Relaxed surfaces of Hf5C5Ca3O3 (P4/mmm)

Miller indices refer to the conventional cell with roughly a = 3.3 Å, c = 18.9 Å. A slab's termination, or an adsorbate's site, needn't be the most stable one. Unless it was free, the lattice is the bulk crystal's, which may come from another functional.

A (001) slab with Ca3O3 beyond the crystal's formula (C5Ca6Hf5O6), relaxed in r2SCAN:
22
Lattice="3.2998 0 0 0 3.2998 0 0 0 39.0186" pbc="T T F"
O 0 0 7.629
Ca 1.65 1.65 7.595
Ca 0 0 10.004
O 1.65 1.65 9.978
Ca 1.65 1.65 12.427
O 0 0 12.495
Hf 0 0 14.89
C 1.65 1.65 14.89
C 0 0 17.179
Hf 1.65 1.65 17.2
Hf 0 0 19.509
C 1.65 1.65 19.509
C 0 0 21.839
Hf 1.65 1.65 21.819
Hf 0 0 24.128
C 1.65 1.65 24.129
O 0 0 26.523
Ca 1.65 1.65 26.592
Ca 0 0 29.014
O 1.65 1.65 29.041
O 0 0 31.389
Ca 1.65 1.65 31.424

A (001) slab with CaO beyond the crystal's formula (C5Ca4Hf5O4), relaxed in r2SCAN:
18
Lattice="3.2998 0 0 0 3.2998 0 0 0 34.04" pbc="T T F"
Ca 0 0 7.537
O 1.65 1.65 7.547
Ca 1.65 1.65 9.936
O 0 0 9.993
Hf 0 0 12.403
C 1.65 1.65 12.403
C 0 0 14.69
Hf 1.65 1.65 14.712
Hf 0 0 17.02
C 1.65 1.65 17.02
C 0 0 19.35
Hf 1.65 1.65 19.328
Hf 0 0 21.637
C 1.65 1.65 21.637
O 0 0 24.047
Ca 1.65 1.65 24.104
Ca 0 0 26.503
O 1.65 1.65 26.493

A (001) slab with C5Ca2Hf5O2 beyond the crystal's formula (C10Ca5Hf10O5), relaxed in r2SCAN:
30
Lattice="3.2998 0 0 0 3.2998 0 0 0 48.2042" pbc="T T F"
Ca 1.65 1.65 7.528
O 0 0 7.679
Hf 0 0 9.962
C 1.65 1.65 9.969
C 0 0 12.267
Hf 1.65 1.65 12.283
Hf 0 0 14.594
C 1.65 1.65 14.593
C 0 0 16.923
Hf 1.65 1.65 16.903
Hf 0 0 19.212
C 1.65 1.65 19.211
O 0 0 21.612
Ca 1.65 1.65 21.673
Ca 0 0 24.102
O 1.65 1.65 24.102
Ca 1.65 1.65 26.531
O 0 0 26.592
Hf 0 0 28.993
C 1.65 1.65 28.994
C 0 0 31.282
Hf 1.65 1.65 31.302
Hf 0 0 33.61
C 1.65 1.65 33.611
C 0 0 35.937
Hf 1.65 1.65 35.921
Hf 0 0 38.242
C 1.65 1.65 38.235
O 0 0 40.525
Ca 1.65 1.65 40.677

A (001) slab with C3CaHf5O beyond the crystal's formula (C18Ca10Hf20O10), relaxed in r2SCAN:
58
Lattice="3.2998 0 0 0 6.5995 0 0 0 48.2042" pbc="T T F"
Ca 1.65 1.65 7.47
Ca 1.65 4.95 7.503
O 0 0.048 7.819
O 0 3.252 7.819
Hf 0 3.414 9.987
C 1.65 4.95 9.967
Hf 0 6.485 9.987
C 0 0.017 12.238
C 0 3.283 12.238
Hf 1.65 1.65 12.344
Hf 1.65 4.95 12.326
C 1.65 1.65 14.567
Hf 0 3.304 14.614
C 1.65 4.95 14.587
Hf 0 6.595 14.614
C 0 0.001 16.917
Hf 1.65 1.65 16.903
C 0 3.299 16.917
Hf 1.65 4.95 16.907
Hf 0 0.001 19.21
C 1.65 1.65 19.212
Hf 0 3.299 19.21
C 1.65 4.95 19.213
O 0 0 21.611
O 0 3.3 21.611
Ca 1.65 1.65 21.672
Ca 1.65 4.95 21.673
Ca 0 0 24.102
O 1.65 1.65 24.102
Ca 0 3.3 24.102
O 1.65 4.95 24.102
Ca 1.65 1.65 26.531
Ca 1.65 4.95 26.532
O 0 0 26.594
O 0 3.3 26.594
C 1.65 1.65 28.991
Hf 0 3.3 28.994
C 1.65 4.95 28.992
Hf 0 6.599 28.994
Hf 1.65 1.65 31.297
C 0 3.301 31.287
Hf 1.65 4.95 31.301
C 0 6.598 31.287
Hf 0 0.004 33.59
C 1.65 1.65 33.617
Hf 0 3.295 33.59
C 1.65 4.95 33.637
Hf 1.65 1.65 35.879
Hf 1.65 4.95 35.86
C 0 3.316 35.966
C 0 6.583 35.966
Hf 0 0.114 38.217
C 1.65 1.65 38.237
Hf 0 3.185 38.217
O 0 3.347 40.385
O 0 6.552 40.385
Ca 1.65 1.65 40.702
Ca 1.65 4.95 40.734

A (001) slab with Ca2 beyond the crystal's formula (C20Ca14Hf20O12), relaxed in r2SCAN:
66
Lattice="3.2998 0 0 0 6.5995 0 0 0 53.06" pbc="T T F"
Ca 0 0 7.179
O 1.65 1.638 7.437
Ca 0 3.3 7.374
O 1.65 4.962 7.437
Ca 1.65 1.719 9.849
O 0 3.3 9.8
Ca 1.65 4.88 9.849
C 1.65 1.65 12.367
Hf 0 3.3 12.44
C 1.65 4.949 12.367
Hf 0 0 12.492
C 0 0 14.682
Hf 1.65 1.66 14.733
C 0 3.3 14.683
Hf 1.65 4.939 14.733
Hf 0 0 17.034
C 1.65 1.65 17.016
Hf 0 3.3 17.029
C 1.65 4.95 17.016
C 0 0 19.347
Hf 1.65 1.651 19.332
Hf 1.65 4.948 19.332
C 0 3.3 19.35
Hf 0 0 21.637
C 1.65 1.65 21.64
Hf 0 3.3 21.638
C 1.65 4.95 21.64
O 0 0 24.04
O 0 3.3 24.04
Ca 1.65 1.65 24.102
Ca 1.65 4.95 24.102
Ca 0 0 26.53
O 1.65 1.65 26.53
Ca 0 3.3 26.53
O 1.65 4.95 26.53
O 0 0 29.02
Ca 1.65 1.65 28.958
O 0 3.3 29.02
Ca 1.65 4.95 28.958
Hf 0 0 31.423
C 1.65 1.65 31.42
Hf 0 3.3 31.422
C 1.65 4.95 31.42
C 0 0 33.713
Hf 1.65 1.651 33.728
C 0 3.3 33.71
Hf 1.65 4.948 33.728
Hf 0 0 36.026
C 1.65 1.65 36.044
Hf 0 3.3 36.031
C 1.65 4.95 36.044
Hf 1.65 1.66 38.327
Hf 1.65 4.939 38.327
C 0 0 38.378
C 0 3.3 38.377
Hf 0 0 40.568
Hf 0 3.3 40.62
C 1.65 1.65 40.693
C 1.65 4.949 40.693
Ca 1.65 1.719 43.211
Ca 1.65 4.88 43.211
O 0 3.3 43.26
O 1.65 1.638 45.623
O 1.65 4.962 45.623
Ca 0 3.3 45.686
Ca 0 0 45.881
